Relaxed structures: I4/mcm TlInSe2(211) on F-43m ZnTe(100)

2 cells of TlInSe2(211) on 8 of ZnTe(100), with [11-3] along [001]; the film is strained by +3.6% and +2.2% in the plane and −2.1% along its normal. The learned potential PET-MAD placed the film on the substrate, for up to three pairs of terminations. DFT then relaxed up to 6 Å on each side of the interface, with the rest of the substrate held and the rest of the film rigid, and the same atoms of each slab alone.

The interface (28 In, 56 Se, 48 Te, 28 Tl and 48 Zn atoms), relaxed in r2SCAN+rVV10:
208
Lattice="-8.606 -8.606 0 4.303 -12.909 0 0 0 51.84" pbc="T T F"
Te -4.301 -19.076 6.832
Zn -0.003 -17.206 6.784
Te -4.299 -15.338 6.828
Te 0.002 -14.773 6.832
Zn -4.306 -12.903 6.784
Zn 4.3 -12.903 6.784
Te 0.004 -11.035 6.828
Te -4.301 -10.47 6.832
Zn -0.003 -8.6 6.784
Te -4.299 -6.732 6.828
Te 0.002 -6.167 6.832
Te 0.004 -2.429 6.828
Zn -6.45 -15.06 8.421
Zn -2.15 -15.058 8.423
Zn -6.453 -10.755 8.423
Zn -2.147 -10.757 8.421
Zn 2.153 -10.755 8.423
Zn -6.45 -6.454 8.421
Zn -2.15 -6.452 8.423
Zn -2.148 -2.151 8.421
Te -2.138 -17.211 9.958
Te -6.441 -12.908 9.958
Te -2.165 -12.907 9.959
Te 2.165 -12.908 9.958
Te -6.468 -8.604 9.959
Te -2.138 -8.605 9.958
Te 2.138 -8.604 9.959
Te -2.165 -4.301 9.959
Zn -4.303 -17.212 11.483
Zn -4.303 -12.909 11.483
Zn 0 -12.909 11.483
Zn -4.303 -8.606 11.483
Zn 0 -8.606 11.483
Zn -4.303 -4.303 11.483
Zn 0 -4.303 11.483
Zn 0 0 11.483
Te -4.303 -19.363 13.005
Te -4.303 -15.06 13.005
Te 0 -15.06 13.005
Te -4.303 -10.758 13.005
Te 0 -10.757 13.005
Te -4.303 -6.454 13.005
Te 0 -6.454 13.005
Te 0 -2.151 13.005
Zn -2.151 -15.06 14.526
Zn -6.455 -10.758 14.526
Zn -2.152 -10.758 14.526
Zn 2.152 -10.757 14.526
Zn -6.455 -6.455 14.526
Zn -2.151 -6.454 14.526
Zn 2.151 -6.454 14.526
Zn -2.151 -2.151 14.526
Te -2.152 -17.212 16.047
Te -6.455 -12.909 16.047
Te -2.151 -12.909 16.047
Te 2.152 -12.909 16.047
Te -6.455 -8.606 16.047
Te -2.151 -8.606 16.047
Te 2.152 -8.606 16.047
Te -2.151 -4.303 16.047
Zn -4.303 -17.212 17.569
Zn -4.303 -12.909 17.569
Zn 0 -12.909 17.569
Zn -4.303 -8.606 17.569
Zn 0 -8.606 17.569
Zn -4.303 -4.303 17.569
Zn 0 -4.303 17.569
Zn 0 0 17.569
Te -4.353 -19.361 19.116
Te -4.307 -15.081 19.093
Te 0.013 -15.047 19.115
Te -4.243 -10.75 19.068
Te -0.02 -10.781 19.099
Te -4.272 -6.438 19.102
Te -0.051 -6.446 19.068
Te 0.016 -2.154 19.057
Zn -6.412 -10.916 20.517
Zn -6.449 -6.58 20.514
Zn -2.155 -14.905 20.607
Zn 2.085 -6.437 20.564
Zn -2.095 -2.133 20.622
Zn 2.095 -10.869 20.678
Zn -2.141 -10.712 20.677
Zn -2.139 -6.302 20.682
Te -6.618 -8.695 22.03
Te -2.18 -17.21 22.097
Te -6.102 -12.976 22.085
Te 1.733 -8.661 22.084
Te -2.106 -8.507 22.193
Te -2.2 -4.187 22.227
Te 2.318 -12.98 22.291
Te -2.283 -12.861 22.283
Zn -4.589 -16.906 22.975
Zn 0.204 -4.021 23.073
Zn 0.01 -13.537 23.234
Zn -4.398 -8.8 23.207
Tl -0.264 -10.236 24.218
In -1.893 -16.682 24.867
Tl -7.962 -8.758 24.88
Se -4.503 -15.95 25.231
Se -0.416 -14.646 25.406
Se -3.091 -5.541 25.383
Se 0.927 -3.534 25.401
Se -4.25 -9.702 25.546
Tl -3.098 -12.911 25.706
Se 2.245 -11.436 25.761
In -0.624 -5.373 26.034
Se -2.198 -18.859 26.293
Se -0.097 -7.895 26.381
In -2.717 -7.834 26.517
In -4.714 -18.206 26.601
Tl -1.748 -1.791 26.551
Tl -5.939 -14.513 27.954
In -5.327 -9.393 27.989
Tl -4.125 -4.132 27.987
In 1.229 -11.345 28.16
Se -1.373 -11.078 28.229
Se -7.859 -8.905 28.332
Se -2.86 -15.283 28.744
Se -0.706 -4.497 28.75
Se -3.689 -7.609 28.941
Se 2.865 -9.445 29.013
Se -5.172 -11.667 29.296
Se 1.308 -13.688 29.4
In -1.302 -13.329 29.56
In -7.712 -11.176 29.607
Tl -0.116 -7.94 29.626
Tl -2.334 -18.696 29.676
In -3.784 -15.185 31.197
Tl 3.739 -11.99 31.17
Tl -2.715 -9.839 31.17
In -1.632 -4.428 31.197
Se 0.084 -16.927 31.414
Se -6.371 -14.775 31.414
Se 0.691 -10.371 31.87
Se -5.763 -8.22 31.87
Se -2.197 -13.269 32.044
Se -0.046 -2.512 32.044
Se -3.739 -17.469 32.501
Se -1.587 -6.712 32.501
Tl 1.198 -13.819 32.745
Tl -5.257 -11.667 32.745
In 2.277 -8.454 32.716
In -4.177 -6.303 32.716
Tl -1.318 -15.699 34.297
In -0.235 -10.288 34.324
In -6.689 -8.136 34.324
Tl 0.833 -4.941 34.297
Se 3.632 -12.029 34.541
Se -2.822 -9.878 34.541
Se -4.366 -14.08 34.996
Se -2.214 -3.322 34.996
Se 1.352 -8.372 35.171
Se -5.103 -6.221 35.171
Se -0.19 -12.572 35.628
Se -6.644 -10.421 35.628
In -2.78 -12.163 35.843
In -0.628 -1.406 35.843
Tl -3.859 -17.527 35.872
Tl -1.708 -6.77 35.872
Tl 2.231 -10.801 37.424
Tl -4.224 -8.65 37.424
In -5.292 -13.996 37.451
In -3.141 -3.239 37.451
Se -1.425 -15.738 37.668
Se 0.726 -4.981 37.668
Se -2.969 -19.94 38.123
Se -0.817 -9.182 38.123
Se 2.749 -14.232 38.298
Se -3.706 -12.081 38.298
Se -5.247 -16.281 38.755
Se -3.096 -5.523 38.755
In -1.383 -18.023 38.969
Tl -0.311 -12.63 38.999
Tl -6.765 -10.479 38.999
In 0.769 -7.266 38.969
In -3.895 -19.857 40.578
Tl -2.827 -14.51 40.551
In -1.744 -9.099 40.578
Tl -0.675 -3.753 40.551
Se 2.126 -10.832 40.804
Se -4.328 -8.681 40.804
Se 0.598 -15.061 41.232
Se -5.856 -12.909 41.232
Se -2.309 -17.949 41.42
Se -0.157 -7.191 41.42
Se -1.66 -11.407 41.83
Se -8.115 -9.256 41.83
In 2.199 -13.164 42.018
In -4.256 -11.012 42.018
Tl -5.475 -16.133 42.129
Tl -3.323 -5.376 42.129
In -0.252 -14.914 43.747
In -6.707 -12.763 43.747
Tl 1.237 -9.832 43.819
Tl -5.218 -7.681 43.819
Se -2.853 -14.575 43.855
Se -0.701 -3.817 43.855
In -2.683 -17.147 44.268
In -0.531 -6.389 44.268
Se 1.356 -12.997 44.498
Se -5.098 -10.845 44.498
Se -4.468 -18.843 44.605
Se -2.317 -8.085 44.605
Se -0.187 -17.246 44.913
Se 1.965 -6.489 44.913
Tl -1.9 -11.158 45.029
Tl -8.354 -9.006 45.029

The strained slab of I4/mcm TlInSe2(211) alone (28 In, 56 Se and 28 Tl atoms), relaxed in r2SCAN+rVV10:
112
Lattice="-8.606 -8.606 0 4.303 -12.909 0 0 0 33.6" pbc="T T F"
Tl -7.411 -8.808 6.839
Tl -1.176 -11.551 6.924
Se -5.028 -15.951 6.991
Se -2.839 -5.21 7.007
Se -7.28 -12.105 7.324
Se -0.602 -14.516 7.426
Se 2.07 -11.625 7.42
Se -4.38 -9.443 7.409
In -2.548 -16.039 7.635
In -0.344 -5.318 7.643
Se -2.375 -18.626 8.043
Tl -4.425 -12.628 8.028
Se -0.169 -7.875 8.048
In -4.979 -18.279 8.179
In -2.776 -7.526 8.188
Tl -1.745 -1.849 8.21
Tl 0.271 -16.919 9.708
Tl -6.191 -14.932 9.865
In 1.233 -11.453 9.9
In -5.201 -9.31 9.9
Se -1.365 -11.059 10.053
Se -7.803 -8.891 10.072
Se -2.881 -15.268 10.495
Se -0.712 -4.497 10.495
Se 2.818 -9.539 10.696
Se -3.627 -7.405 10.697
Se 1.314 -13.768 11.145
Se -5.138 -11.645 11.101
Tl -2.324 -18.696 11.329
In -1.282 -13.358 11.318
In -7.718 -11.204 11.33
Tl -0.268 -7.984 11.326
Tl 3.735 -12.016 12.932
Tl -2.719 -9.865 12.932
In -3.788 -15.211 12.96
In -1.636 -4.454 12.96
Se 0.08 -16.953 13.176
Se -6.375 -14.801 13.176
Se 0.688 -10.397 13.632
Se -5.767 -8.245 13.632
Se -2.201 -13.295 13.806
Se -0.049 -2.538 13.806
Se -3.742 -17.495 14.263
Se -1.591 -6.738 14.263
Tl 1.194 -13.845 14.507
Tl -5.26 -11.693 14.507
In 2.274 -8.48 14.478
In -4.181 -6.329 14.478
Tl -1.322 -15.725 16.059
In -0.239 -10.314 16.086
In -6.693 -8.162 16.086
Tl 0.83 -4.967 16.059
Se 3.629 -12.055 16.303
Se -2.826 -9.904 16.303
Se -4.37 -14.106 16.759
Se -2.218 -3.348 16.759
Se 1.348 -8.398 16.933
Se -5.106 -6.247 16.933
Se -0.194 -12.598 17.39
Se -6.648 -10.447 17.39
Tl -3.863 -17.553 17.634
In -2.784 -12.189 17.605
Tl -1.712 -6.796 17.634
In -0.632 -1.432 17.605
In -5.296 -14.022 19.213
Tl 2.227 -10.827 19.186
Tl -4.228 -8.676 19.186
In -3.144 -3.265 19.213
Se -1.429 -15.764 19.43
Se 0.723 -5.007 19.43
Se -2.972 -19.966 19.885
Se -0.821 -9.208 19.885
Se 2.745 -14.258 20.06
Se -3.709 -12.107 20.06
Se -5.251 -16.307 20.517
Se -3.1 -5.549 20.517
In -1.386 -18.049 20.732
In 0.765 -7.292 20.732
Tl -0.315 -12.656 20.761
Tl -6.769 -10.505 20.761
In -3.899 -19.883 22.34
Tl -2.83 -14.536 22.313
In -1.747 -9.125 22.34
Tl -0.679 -3.779 22.313
Se 2.123 -10.858 22.566
Se -4.332 -8.707 22.566
Se 0.594 -15.087 22.994
Se -5.86 -12.935 22.994
Se -2.312 -17.975 23.182
Se -0.161 -7.217 23.182
Se -1.664 -11.433 23.592
Se -8.118 -9.282 23.592
In 2.195 -13.19 23.78
In -4.26 -11.038 23.78
Tl -5.478 -16.159 23.891
Tl -3.327 -5.402 23.891
In -0.256 -14.94 25.509
In -6.71 -12.789 25.509
Se -2.856 -14.601 25.617
Tl 1.233 -9.858 25.581
Tl -5.222 -7.707 25.581
Se -0.705 -3.843 25.617
In -2.686 -17.173 26.03
In -0.535 -6.415 26.03
Se 1.353 -13.023 26.26
Se -5.102 -10.871 26.26
Se -4.472 -18.869 26.367
Se -2.32 -8.111 26.367
Se -0.191 -17.272 26.675
Se 1.961 -6.515 26.675
Tl -1.904 -11.184 26.791
Tl -8.358 -9.032 26.791

The interface (28 In, 56 Se, 48 Te, 28 Tl and 48 Zn atoms), relaxed in r2SCAN+rVV10:
208
Lattice="-8.606 -8.606 0 4.303 -12.909 0 0 0 56" pbc="T T F"
Te -4.298 -15.077 7.408
Te 0.006 -10.774 7.408
Te -4.298 -6.471 7.408
Te 0.006 -2.168 7.408
Zn -5.872 -15.054 9.335
Zn -2.727 -15.051 9.34
Zn -1.569 -10.751 9.335
Zn -7.03 -10.748 9.34
Zn 1.576 -10.748 9.34
Zn -5.872 -6.448 9.335
Zn -2.727 -6.445 9.34
Zn -1.569 -2.145 9.335
Te -2.15 -17.208 10.729
Te -6.453 -12.905 10.729
Te -2.152 -12.899 10.73
Te 2.153 -12.905 10.729
Te -6.455 -8.597 10.73
Te -2.15 -8.602 10.729
Te 2.151 -8.596 10.73
Te -2.152 -4.293 10.73
Zn -4.303 -21.494 12.269
Zn -4.302 -17.234 12.266
Zn 0 -17.191 12.269
Zn -4.303 -12.888 12.269
Zn 0.001 -12.931 12.266
Zn -4.302 -8.628 12.266
Zn 0 -8.585 12.269
Zn 0.001 -4.325 12.266
Te -4.303 -19.363 13.78
Te -4.303 -15.06 13.78
Te 0 -15.06 13.78
Te -4.303 -10.758 13.78
Te 0 -10.757 13.78
Te -4.303 -6.454 13.78
Te 0 -6.454 13.78
Te 0 -2.151 13.78
Zn -2.151 -15.06 15.302
Zn -6.455 -10.758 15.302
Zn -2.152 -10.758 15.302
Zn 2.152 -10.757 15.302
Zn -6.455 -6.455 15.302
Zn -2.151 -6.454 15.302
Zn 2.151 -6.454 15.302
Zn -2.151 -2.151 15.302
Te -2.152 -17.212 16.823
Te -6.455 -12.909 16.823
Te -2.151 -12.909 16.823
Te 2.152 -12.909 16.823
Te -6.455 -8.606 16.823
Te -2.151 -8.606 16.823
Te 2.152 -8.606 16.823
Te -2.151 -4.303 16.823
Zn -4.303 -17.212 18.344
Zn -4.303 -12.909 18.344
Zn 0 -12.909 18.344
Zn -4.303 -8.606 18.344
Zn 0 -8.606 18.344
Zn -4.303 -4.303 18.344
Zn 0 -4.303 18.344
Zn 0 0 18.344
Te -4.303 -19.363 19.866
Te -4.303 -15.06 19.866
Te 0 -15.06 19.866
Te -4.303 -10.758 19.866
Te 0 -10.757 19.866
Te -4.303 -6.454 19.866
Te 0 -6.454 19.866
Te 0 -2.151 19.866
Zn -6.434 -15.074 21.381
Zn -2.175 -15.037 21.388
Zn -6.473 -10.757 21.376
Zn -2.137 -10.767 21.389
Zn 2.135 -10.753 21.381
Zn -2.175 -6.455 21.385
Zn -6.431 -6.435 21.392
Zn -2.126 -2.132 21.386
Te -2.128 -17.174 22.924
Te -6.483 -12.921 22.902
Te 2.136 -12.884 22.921
Te -6.462 -8.606 22.904
Te -2.153 -8.622 22.948
Te 2.152 -8.61 22.947
Te -2.174 -4.298 22.886
Te -2.157 -12.897 22.973
Zn -4.331 -20.933 24.312
Zn -4.278 -17.766 24.319
Zn 0.012 -16.556 24.339
Zn -4.334 -12.383 24.317
Zn -4.31 -9.126 24.331
Zn -0.003 -8.03 24.35
Zn -0.05 -4.869 24.294
Zn -0.001 -13.616 24.353
Te -3.97 -19.354 26.213
Te -4.792 -10.762 26.2
Te -0.056 -6.421 26.243
Te 0.38 -15.111 26.325
Tl 0.453 -3.276 28.511
Se -2.671 -13.926 28.569
In -3.02 -11.359 28.585
Tl 2.193 -9.831 28.628
Se -4.767 -7.574 28.66
Se -1.12 -9.777 28.97
Se 3.812 -13.282 29.11
Se 1.823 -6.817 29.282
Se -3.11 -3.343 29.335
In -4.872 -5.095 29.351
Se -3.123 -17.809 29.768
Tl 0.309 -12.515 29.876
Se -5.316 -11.306 29.901
In -7.077 -7.522 29.895
Tl -1.368 -6.223 29.926
In -4.794 -13.896 30.065
Tl -3.351 -8.826 31.33
Tl -1.194 -15.157 31.495
In -0.347 -1.241 31.587
In 1.955 -7.721 31.733
Se 2.287 -10.341 31.798
Se 0.164 -3.84 31.778
Se -1.893 -11.854 32.24
Se -4.024 -5.414 32.244
Se -6.974 -8.349 32.391
Se -4.698 -14.788 32.525
Se 1.7 -14.119 32.904
Se -0.396 -7.661 32.899
Tl -3.127 -17.799 33.058
In -0.002 -10.252 33.097
In -2.127 -3.788 33.073
Tl -5.3 -11.236 33.161
In -1.786 -12.775 34.696
Tl 3.561 -11.707 34.669
In -3.937 -6.321 34.696
Tl 1.409 -5.252 34.669
Se -1.376 -15.362 34.913
Se -3.527 -8.908 34.913
Se -5.577 -16.906 35.368
Se -7.729 -10.451 35.368
Se 0.13 -11.188 35.543
Se -2.021 -4.734 35.543
Se -4.07 -12.73 36
Se -6.221 -6.276 36
In -3.661 -15.32 36.215
Tl 1.732 -14.248 36.244
In -5.812 -8.866 36.215
Tl -0.419 -7.793 36.244
In -5.494 -17.832 37.823
Tl -0.148 -16.764 37.796
In -7.646 -11.378 37.823
Tl -2.299 -10.309 37.796
Se 3.522 -11.814 38.04
Se 1.37 -5.359 38.04
Se -0.68 -13.357 38.495
Se -2.832 -6.903 38.495
Se -3.579 -16.245 38.67
Se -5.73 -9.791 38.67
Se 0.828 -9.181 39.127
Se -1.324 -2.727 39.127
In 1.236 -11.771 39.342
In -0.915 -5.317 39.342
Tl -4.128 -12.851 39.371
Tl -6.279 -6.396 39.371
Tl -6.008 -15.367 40.923
In -0.597 -14.284 40.95
Tl -8.159 -8.912 40.923
In -2.748 -7.829 40.95
Se -0.187 -16.871 41.166
Se -2.339 -10.416 41.166
Se -4.389 -18.414 41.622
Se -6.54 -11.96 41.622
Se 1.319 -12.697 41.797
Se -0.833 -6.242 41.797
Se -2.881 -14.238 42.254
Se -5.033 -7.784 42.254
In -2.472 -16.828 42.468
In -4.624 -10.374 42.468
Tl 0.769 -9.302 42.498
Tl -1.382 -2.848 42.498
Tl -1.111 -11.818 44.05
Tl -3.262 -5.363 44.05
In -4.306 -19.341 44.077
In -6.457 -12.886 44.077
Se -6.039 -15.471 44.303
Se -8.19 -9.017 44.303
Se 0.49 -14.848 44.731
Se -1.661 -8.393 44.731
Se -2.398 -17.754 44.919
Se -4.55 -11.3 44.919
Se 1.992 -10.651 45.329
Se -0.159 -4.197 45.329
In 2.387 -13.247 45.517
In 0.236 -6.793 45.517
Tl -2.734 -14.466 45.628
Tl -4.885 -8.011 45.628
In 0.637 -15.698 47.246
In -1.515 -9.243 47.246
Tl -5.038 -16.361 47.317
Tl -7.19 -9.906 47.317
Se -1.175 -11.844 47.353
Se -3.327 -5.389 47.353
In -1.596 -18.128 47.767
In -3.747 -11.674 47.767
Se 2.554 -14.089 47.997
Se 0.403 -7.635 47.997
Se -3.292 -19.914 48.104
Se -5.443 -13.459 48.104
Se -1.696 -15.633 48.411
Se -3.847 -9.178 48.411
Tl 2.242 -10.891 48.527
Tl 0.09 -4.437 48.527
